Relaxed surfaces of Ta3Ti17O10C14Na (P-3m1)

Miller indices refer to the conventional cell with roughly a = 6.1 Å, c = 15.6 Å. A slab's termination, or an adsorbate's site, needn't be the most stable one. Unless it was free, the lattice is the bulk crystal's, which may come from another functional.

A (0001) slab (28 C, 2 Na, 20 O, 6 Ta and 34 Ti atoms), relaxed in r2SCAN:
90
Lattice="6.091 0 0 0 10.5499 0 0 0 30.6114" pbc="T T F"
Na 0 0.003 7.683
O 0 1.707 9.246
O 1.484 9.699 9.24
O 4.607 9.699 9.24
O 3.045 1.759 9.304
O 1.533 4.397 9.285
O 4.558 4.397 9.285
O 0 7.033 9.297
O 3.045 7.028 9.282
Ti 0 3.509 10.238
Ti 3.045 3.517 10.183
Ti 1.528 6.152 10.184
Ti 4.563 6.152 10.184
Ti 3.045 8.799 10.234
Ti 1.53 0.883 10.278
Ti 4.561 0.883 10.278
Ti 0 8.788 10.276
C 0 0 11.539
C 1.501 2.65 11.507
C 4.59 2.65 11.507
C 0 5.25 11.497
C 3.045 5.276 11.511
C 1.546 7.926 11.497
C 4.545 7.926 11.497
C 3.045 10.523 11.509
Ti 1.556 4.412 12.738
Ti 4.535 4.412 12.738
Ti 3.045 7.008 12.74
Ti 0 1.719 12.762
Ta 3.045 1.762 12.804
Ta 0 7.029 12.783
Ti 1.496 9.689 12.761
Ti 4.595 9.689 12.761
C 3.045 3.515 14.038
C 1.516 6.158 14.036
C 4.575 6.158 14.036
C 1.529 0.883 14.052
C 4.562 0.883 14.052
O 0 3.518 14.078
C 0 8.779 14.05
O 3.045 8.79 14.081
Ti 1.523 2.637 15.306
Ti 4.568 2.637 15.306
Ti 0 5.285 15.304
Ta 3.045 5.276 15.294
Ti 1.523 7.912 15.306
Ti 4.568 7.912 15.306
Ta 0 10.549 15.317
Ti 3.045 10.54 15.307
O 3.045 1.757 16.534
O 0 7.035 16.53
C 0 1.76 16.574
C 1.516 4.392 16.559
C 4.575 4.392 16.559
C 3.045 7.046 16.561
C 1.53 9.667 16.575
C 4.561 9.667 16.575
Ta 0 3.513 17.808
Ti 3.045 3.556 17.85
Ta 3.045 8.796 17.828
Ti 1.489 0.863 17.873
Ti 4.602 0.863 17.873
Ti 1.549 6.136 17.85
Ti 4.542 6.136 17.85
Ti 0 8.817 17.872
C 0 -0.001 19.1
C 3.045 0.025 19.114
C 1.544 2.625 19.104
C 4.547 2.625 19.104
C 0 5.302 19.102
C 3.045 5.275 19.073
C 1.5 7.899 19.114
C 4.591 7.899 19.114
Ti 1.516 4.392 20.333
Ti 4.575 4.392 20.333
Ti 3.045 7.037 20.335
Ti 0 1.758 20.428
Ti 3.045 1.766 20.373
Ti 0 7.026 20.377
Ti 1.518 9.673 20.427
Ti 4.573 9.673 20.427
O 1.513 0.878 21.326
O 4.578 0.878 21.326
O 0 3.516 21.307
O 0 8.797 21.33
O 3.045 8.792 21.314
O 3.045 3.568 21.365
O 1.562 6.125 21.371
O 4.529 6.125 21.371
Na 3.045 5.272 22.928

A (01-12) slab (42 C, 3 Na, 30 O, 9 Ta and 51 Ti atoms), relaxed in r2SCAN with the first 45 atoms held:
135
Lattice="6.091 0 0 0 18.9248 0 0 0 26.4551" pbc="T T F"
O 3.045 12.972 11.829
O 0 12.949 11.9
Ti 1.527 14.225 12.044
Ti 4.564 14.225 12.044
Ti 1.523 1.47 12.139
Ti 4.568 1.47 12.139
C 0 15.791 12.054
C 3.045 15.782 12.096
Ti 1.494 17.283 12.091
Ti 4.597 17.283 12.091
C 0 18.862 12.12
O 3.045 18.887 12.093
O 0 2.979 12.186
C 3.045 3.004 12.159
Ti 1.551 4.582 12.188
Ti 4.54 4.582 12.188
C 0 6.084 12.183
C 3.045 6.074 12.225
Ti 1.518 7.641 12.235
Ti 4.573 7.641 12.235
O 0 8.894 12.45
O 3.045 8.916 12.379
O 1.483 14.381 14.032
O 4.608 14.381 14.032
Ti 0 15.699 14.24
Ti 3.045 15.686 14.243
C 1.549 17.227 14.249
C 4.542 17.227 14.249
C 1.516 1.401 14.3
C 4.575 1.401 14.3
Ti 0 2.941 14.329
Ta 3.045 2.941 14.329
Ti 3.045 6.025 14.336
Na 0 12.403 14.329
Ta 0 18.8 14.269
Ti 3.045 18.781 14.322
C 1.516 4.481 14.359
C 4.575 4.481 14.359
Ta 0 6.006 14.389
C 1.549 7.579 14.409
C 4.542 7.579 14.409
Ti 0 9.107 14.418
Ti 3.045 9.12 14.415
O 1.483 10.425 14.626
O 4.608 10.425 14.626
O 0 10.46 7.189
O 3.045 10.329 7.441
C 3.045 15.989 7.639
C 0 0.026 7.674
Ti 1.524 11.38 7.706
Ti 4.567 11.38 7.706
C 0 13.034 7.695
C 3.045 13.005 7.653
O 0 15.999 7.748
C 0 3.064 7.826
C 3.045 3.059 7.779
Ti 1.545 14.366 7.788
Ti 4.546 14.366 7.788
O 3.045 18.913 7.827
Ti 1.487 1.613 7.896
Ti 4.604 1.613 7.896
Ti 1.521 17.431 7.863
Ti 4.57 17.431 7.863
Ti 1.511 4.615 8.019
Ti 4.58 4.615 8.019
O 0 5.87 8.03
O 3.045 5.869 8.059
O 1.548 11.446 9.579
O 4.543 11.446 9.579
C 1.51 14.293 9.848
C 4.581 14.293 9.848
Na 3.045 9.451 9.882
Ti 0 12.815 9.866
Ti 3.045 12.814 9.886
Ti 0 15.863 9.95
Ta 3.045 15.873 9.926
C 1.526 17.386 9.902
C 4.565 17.386 9.902
Ti 3.045 18.914 9.946
C 1.525 1.519 9.966
C 4.566 1.519 9.966
Ti 0 3.035 10.008
Ta 3.045 3.025 10.042
C 1.505 4.617 10.037
C 4.586 4.617 10.037
Ti 0 6.182 10.046
Ti 3.045 6.158 10.029
Ta 0 18.914 9.977
O 1.564 7.475 10.229
O 4.527 7.475 10.229
O 0 15.918 16.226
O 3.045 15.886 16.301
Ti 1.545 1.34 16.432
Ti 4.546 1.34 16.432
Ti 1.522 17.163 16.425
Ti 4.569 17.163 16.425
C 3.045 18.744 16.42
O 0 2.916 16.504
C 3.045 2.909 16.539
Ti 1.521 4.435 16.499
Ti 4.57 4.435 16.499
Ti 1.486 7.511 16.54
Ti 4.605 7.511 16.54
C 0 18.754 16.466
C 0 5.945 16.586
O 3.045 5.935 16.59
C 0 9.018 16.616
C 3.045 9.015 16.61
Ti 1.519 10.52 16.595
Ti 4.572 10.52 16.595
O 0 11.896 16.769
O 3.045 11.857 16.817
O 1.559 17.372 18.414
O 4.532 17.372 18.414
Ti 3.045 18.736 18.431
Ti 0 2.832 18.55
Ti 0 18.729 18.453
Ta 3.045 2.848 18.575
Ta 0 5.907 18.629
Ti 3.045 5.909 18.634
Ti 0 12.108 18.629
Na 3.045 15.111 18.572
C 1.502 1.294 18.651
C 4.589 1.294 18.651
C 1.523 4.363 18.744
C 4.568 4.363 18.744
Ti 0 8.992 18.7
Ta 3.045 8.955 18.675
Ti 3.045 12.004 18.655
C 1.536 7.417 18.8
C 4.555 7.417 18.8
C 1.504 10.445 18.768
C 4.587 10.445 18.768
O 1.553 13.127 19.016
O 4.538 13.127 19.016

A (01-13) slab (42 C, 3 Na, 30 O, 9 Ta and 51 Ti atoms), relaxed in r2SCAN with the first 58 atoms held:
135
Lattice="6.091 0 0 -3.0455 22.2996 0 0 0 26.598" pbc="T T F"
Ti 0 9.807 11.222
Ti 3.045 9.82 11.216
O -1.483 11.141 11.167
O 1.483 11.141 11.167
C 3.045 19.64 11.307
C 0 19.639 11.351
C 1.549 8.307 11.513
C 4.542 8.307 11.513
O 0 16.832 11.641
Ti -1.518 18.102 11.605
Ti 1.518 18.102 11.605
Ti 3.045 6.769 11.747
O 3.045 16.823 11.715
Ta 0 6.76 11.802
C 1.516 5.259 12.072
C 4.575 5.259 12.072
Ti 0 3.743 12.345
Ta 3.045 3.743 12.345
C 1.516 2.228 12.619
C 4.575 2.228 12.619
Ta 0 0.726 12.889
Ti 3.045 0.718 12.944
O 0 12.963 12.976
Ti -1.527 11.684 13.086
Ti 1.527 11.684 13.086
O 3.045 12.955 13.05
C -1.497 21.479 13.178
C 1.497 21.479 13.178
C 3.045 10.147 13.34
C 0 10.146 13.384
O -1.563 18.646 13.524
O 1.563 18.646 13.524
Ti 0 19.967 13.474
Ti 3.045 19.979 13.469
Ti 1.494 8.676 13.64
Ti 4.597 8.676 13.64
C 0 7.123 13.922
O 3.045 7.103 13.953
Ti 1.523 5.615 14.204
Ti 4.568 5.615 14.204
Na 3.045 16.765 14.204
O 0 4.127 14.455
C 3.045 4.108 14.485
Ti 1.551 2.554 14.767
Ti 4.54 2.554 14.767
Ti 0 13.563 14.933
Ti 3.045 13.55 14.938
O -1.563 14.884 14.883
O 1.563 14.884 14.883
C 3.045 1.084 15.024
C 0 1.083 15.068
C -1.497 12.051 15.23
C 1.497 12.051 15.23
Ti -1.527 21.846 15.322
Ti 1.527 21.846 15.322
O 0 20.566 15.431
O 3.045 20.575 15.357
Ti 0 10.512 15.463
O 1.529 7.282 7.484
O 4.562 7.282 7.484
Ti 0 5.979 7.695
Ti 3.045 5.992 7.702
C 1.505 4.48 7.797
C 4.586 4.48 7.797
Ti 0 3 8.192
Ta 3.045 2.984 8.17
C 1.524 1.463 8.303
C 4.567 1.463 8.303
Ti 0 22.277 8.716
Ta 3.045 22.277 8.721
C -1.509 20.761 8.857
C 1.509 20.761 8.857
Ti 1.533 7.965 9.316
Ti 4.558 7.965 9.316
O 0 9.194 9.311
O 3.045 9.203 9.285
Ta 0 19.298 9.297
Ti 3.045 19.252 9.268
C -1.541 17.797 9.48
C 1.541 17.797 9.48
C 0 6.363 9.645
C 3.045 6.39 9.675
O -1.496 15.121 9.754
O 1.496 15.121 9.754
Ti 3.045 16.198 9.914
Ti 0 16.296 9.852
Ti 1.547 4.888 9.975
Ti 4.544 4.888 9.975
O 0 3.333 10.212
C 3.045 3.334 10.177
Ti 1.522 1.843 10.516
Ti 4.569 1.843 10.516
Na 0 13.21 10.505
C 0 0.346 10.728
O 3.045 0.355 10.723
Ti -1.562 21.122 11.089
Ti 1.562 21.122 11.089
Ta 3.045 10.498 15.482
C 1.527 9.016 15.806
C 4.564 9.016 15.806
Ta 0 7.499 16.034
Ti 3.045 7.506 16.063
C 1.525 6.001 16.345
C 4.566 6.001 16.345
Ti 0 4.499 16.6
Ta 3.045 4.505 16.566
Ti -1.524 15.358 16.728
Ti 1.524 15.358 16.728
O 3.045 16.462 16.748
C 1.505 2.941 16.884
C 4.586 2.941 16.884
C 0 13.763 17.071
C 3.045 13.798 17.111
O 0 16.392 17.062
Ti 0 1.417 17.172
Ti 3.045 1.447 17.184
O 1.568 0.072 17.269
O 4.523 0.072 17.269
Ti -1.543 12.401 17.255
Ti 1.543 12.401 17.255
O 0 10.831 17.635
C 3.045 10.858 17.738
Na 0 20.558 17.741
Ti 1.521 9.378 17.809
Ti 4.57 9.378 17.809
O 3.045 7.935 18.138
C 0 7.926 18.296
Ti 1.487 6.316 18.39
Ti 4.604 6.316 18.39
C 0 4.905 18.748
C 3.045 4.918 18.793
Ti 1.511 3.346 18.86
Ti 4.58 3.346 18.86
O 0 2.106 19.109
O 3.045 2.099 19.081

A (01-11) slab (42 C, 3 Na, 30 O, 9 Ta and 51 Ti atoms), relaxed in r2SCAN with the first 78 atoms held:
135
Lattice="6.091 0 0 -3.0455 16.5733 0 0 0 31.9263" pbc="T T F"
C 3.045 15.939 11.79
O 0 15.97 11.771
O 1.563 7.14 11.978
O 4.528 7.14 11.978
Ti 1.523 0.839 12.214
Ti 4.568 0.839 12.214
Na 3.045 9.126 12.214
O -1.563 11.112 12.451
O 1.563 11.112 12.451
C 3.045 2.313 12.639
O 0 2.282 12.657
Ti 0 12.315 12.999
Ti 3.045 12.329 12.999
Ti 1.551 3.828 13.083
Ti 4.54 3.828 13.083
C -1.497 13.8 13.412
C 1.497 13.8 13.412
C 0 5.278 13.475
C 3.045 5.257 13.513
Ta 3.045 15.312 13.847
Ti 1.518 6.765 13.937
Ti 4.573 6.765 13.937
Ti 0 15.28 13.893
C 1.516 0.202 14.279
C 4.575 0.202 14.279
O 3.045 7.958 14.413
O 0 7.917 14.475
Ti 0 1.679 14.715
Ta 3.045 1.679 14.715
O 0 11.973 15.017
O 3.045 12.014 14.954
C 1.516 3.156 15.15
C 4.575 3.156 15.15
Ti 3.045 4.652 15.537
Ti -1.527 13.166 15.492
Ti 1.527 13.166 15.492
Ta 0 4.619 15.582
C 0 14.674 15.916
C 1.549 6.131 16.018
C 4.542 6.131 16.018
C 3.045 14.653 15.954
Ti -1.494 16.103 16.346
Ti 1.494 16.103 16.346
Ti 0 7.602 16.43
Ti 3.045 7.616 16.431
C 3.045 1.045 16.791
O 0 1.076 16.772
O -1.483 8.819 16.979
O 1.483 8.819 16.979
Ti 1.523 2.518 17.215
Ti 4.568 2.518 17.215
Na 0 10.805 17.215
O -1.483 12.791 17.451
O 1.483 12.791 17.451
C 0 3.992 17.639
O 3.045 3.961 17.658
Ti 0 14.008 18
Ti 3.045 13.994 17.999
Ti 1.494 5.507 18.084
Ti 4.597 5.507 18.084
C -1.549 15.479 18.412
C 1.549 15.479 18.412
C 0 6.936 18.514
C 3.045 6.957 18.476
Ta 3.045 0.417 18.848
Ti 0 0.385 18.893
Ti -1.527 8.444 18.938
Ti 1.527 8.444 18.938
C 1.529 1.88 19.28
C 4.562 1.88 19.28
O 0 9.637 19.413
O 3.045 9.596 19.476
Ta 0 3.358 19.715
Ti 3.045 3.358 19.715
O 0 13.693 19.955
O 3.045 13.652 20.017
C 1.529 4.835 20.151
C 4.562 4.835 20.151
O -1.526 9.841 7.409
O 1.526 9.841 7.409
Ti 0 10.649 8.087
Ti 3.045 10.643 8.103
C -1.541 12.251 8.471
C 1.541 12.251 8.471
Ta 0 13.62 8.941
Ti 3.045 13.602 8.916
C -1.508 15.151 9.249
C 1.508 15.151 9.249
Ti 0 16.542 9.796
Ta 3.045 16.542 9.815
O 0 10.322 9.923
O 3.045 10.288 9.966
C 1.522 1.498 10.103
C 4.569 1.498 10.103
Ti -1.524 11.541 10.509
Ti 1.524 11.541 10.509
Ti 0 2.92 10.689
Ta 3.045 2.911 10.663
C 0 13.002 10.915
C 3.045 13.006 10.914
C 1.502 4.444 10.985
C 4.589 4.444 10.985
Ti -1.558 14.437 11.387
Ti 1.558 14.437 11.387
Ti 0 5.843 11.556
Ti 3.045 5.818 11.572
Ti -1.518 14.955 20.368
Ti 1.518 14.955 20.368
Ti 0 6.299 20.523
Ta 3.045 6.275 20.54
Na 3.045 11.628 20.523
C 1.497 7.751 21.042
C 4.594 7.751 21.042
C 0 16.353 20.998
C 3.045 16.366 20.964
Ti 1.488 1.243 21.263
Ti 4.603 1.243 21.263
Ti 0 9.188 21.417
Ti 3.045 9.084 21.476
O 3.045 2.777 21.759
C 0 2.707 21.888
O -1.562 10.427 22.013
O 1.562 10.427 22.013
Ti 1.525 4.223 22.113
Ti 4.566 4.223 22.113
O 0 5.569 22.618
C 3.045 5.542 22.726
Ti 1.536 7.136 23.02
Ti 4.555 7.136 23.02
C 0 8.436 23.476
C 3.045 8.401 23.455
Ti -1.512 10.039 23.853
Ti 1.512 10.039 23.853
O 0 10.886 24.495
O 3.045 10.777 24.587
